Relaxed surfaces of V3Ni (Pm-3n)

Miller indices refer to the conventional cell with roughly a = 4.7 Å. A slab's termination, or an adsorbate's site, needn't be the most stable one. Unless it was free, the lattice is the bulk crystal's, which may come from another functional.

A (111) slab (16 Ni and 48 V atoms), relaxed in r2SCAN:
64
Lattice="6.563 0 0 0.0046 11.37 0 0 0 25.2739" pbc="T T F"
Ni 6.493 0.009 7.568
V 3.914 0.329 7.971
V 1.592 2.004 8.002
V 4.306 3.192 7.987
V 0.616 6.106 8.019
V 4.982 7.828 7.99
V 1.012 9.017 7.968
Ni 0.046 3.817 8.721
Ni 3.288 9.477 8.76
V 1.635 0.033 9.338
V 5.678 1.411 9.3
V 2.497 4.24 9.309
V 4.883 5.724 9.278
V 2.444 7.079 9.268
V 5.779 9.925 9.335
Ni 3.272 1.878 9.959
Ni 0.014 7.594 9.983
V 0.821 2.359 10.621
V 4.909 3.801 10.574
V 0.834 5.243 10.61
V 4.1 8.022 10.621
V 1.633 9.468 10.633
V 4.119 10.915 10.647
Ni 6.56 0.007 11.308
Ni 3.272 5.696 11.306
V 2.465 3.314 11.948
V 5.733 6.148 11.943
V 2.462 0.467 11.962
V 4.915 1.91 11.952
V 1.641 7.585 11.971
V 5.741 9.001 11.974
Ni 6.56 3.797 12.623
Ni 3.281 9.473 12.651
V 0.811 1.433 13.312
V 4.1 4.27 13.299
V 1.636 5.685 13.303
V 4.107 7.122 13.33
V 0.812 9.956 13.326
V 4.926 11.361 13.322
Ni 3.276 1.893 13.966
Ni 0.005 7.575 13.967
V 5.722 2.356 14.627
V 1.645 3.803 14.641
V 5.74 5.248 14.653
V 2.443 8.027 14.663
V 4.931 9.469 14.7
V 2.457 10.911 14.653
Ni 0.001 0.023 15.316
Ni 3.264 5.677 15.29
V 1.639 1.867 15.936
V 4.061 3.346 15.938
V 4.158 0.489 15.974
V 0.833 6.191 16.005
V 4.957 7.547 15.995
V 0.781 9.03 15.965
Ni 6.553 3.794 16.514
Ni 3.232 9.452 16.553
V 5.922 1.571 17.303
V 2.266 4.255 17.306
V 4.858 5.443 17.284
V 2.661 7.165 17.254
V 5.535 10.078 17.287
V 1.688 11.266 17.272
Ni 3.343 1.893 17.706

A (110) slab (8 Ni and 24 V atoms), relaxed in r2SCAN:
32
Lattice="4.6403 0 0 0.004 6.563 0 0 0 27.6859" pbc="T T F"
Ni 2.313 0.108 7.527
V 2.317 3.923 8.028
V 4.637 5.889 8.015
V 1.152 1.656 9.033
V 3.477 1.655 9.034
V 4.637 4.11 9.678
V 2.317 5.68 9.671
Ni 2.316 3.292 10.596
Ni 4.638 6.54 10.563
V 2.314 0.802 11.37
V 4.636 2.463 11.392
V 1.157 4.925 12.181
V 3.477 4.925 12.18
V 4.635 0.817 13.016
V 2.315 2.467 13.032
Ni 4.636 3.277 13.847
Ni 2.318 6.559 13.839
V 2.316 4.099 14.67
V 4.638 5.748 14.654
V 1.154 1.644 15.506
V 3.476 1.644 15.505
V 4.635 4.084 16.316
V 2.317 5.745 16.294
Ni 4.635 0.01 17.089
Ni 2.317 3.259 17.123
V 2.317 0.829 18.008
V 4.636 2.399 18.015
V 1.155 4.935 18.651
V 3.47 4.94 18.655
V 0.004 0.642 19.658
V 2.318 2.607 19.671
Ni 4.637 3.39 20.159

A (221) slab (14 Ni and 42 V atoms, net moment 0.5 μB), relaxed in r2SCAN with the first 20 atoms held:
56
Lattice="6.563 0 0 3.2764 9.8456 0 0 0 24.9991" pbc="T T F"
V 4.918 6.01 10.762
Ni 6.559 2.184 11.147
V 7.378 4.645 11.147
V 9.016 9.568 11.147
V 4.913 8.203 11.533
V 4.099 1.907 11.921
Ni 3.276 4.371 11.92
V 2.453 6.836 11.92
V 1.639 0.539 12.308
V 5.737 4.097 12.694
Ni 6.556 6.559 12.694
V 7.375 9.02 12.694
V 1.634 2.733 13.079
V 5.736 1.365 13.466
V 4.097 6.282 13.468
Ni 3.273 8.746 13.467
V 1.636 4.914 13.855
Ni 3.277 1.088 14.24
V 4.096 3.55 14.24
V 5.734 8.472 14.24
V 3.868 8.516 7.275
V 5.52 3.365 7.358
Ni 6.544 1.072 7.535
V 8.2 6.869 7.803
V 2.595 0.91 7.96
V 4.246 5.845 8.073
Ni 3.247 3.379 8.243
V 8.169 9.233 8.499
V 7.373 3.049 8.831
V 5.71 7.987 8.799
Ni 6.542 5.418 8.875
V 4.906 1.614 9.255
V 0.871 0.238 9.58
V 2.476 5.222 9.632
Ni 3.276 7.661 9.627
V 4.918 3.822 9.994
V 2.413 2.427 10.367
V 7.372 7.391 10.354
Ni 6.557 9.836 10.387
V 8.216 7.075 14.641
Ni 6.553 3.275 14.978
V 5.742 5.704 15.029
V 0.876 0.845 15.056
V 8.203 9.314 15.32
V 4.066 7.909 15.745
V 2.406 2.972 15.776
Ni 3.258 5.442 15.81
V 4.917 1.665 16.088
Ni 6.589 7.632 16.429
V 2.601 0.169 16.635
V 7.423 5.042 16.613
V 4.897 3.85 16.838
Ni 9.811 9.784 17.1
V 8.821 7.472 17.223
V 7.18 2.372 17.362
V 4.986 6.28 17.512
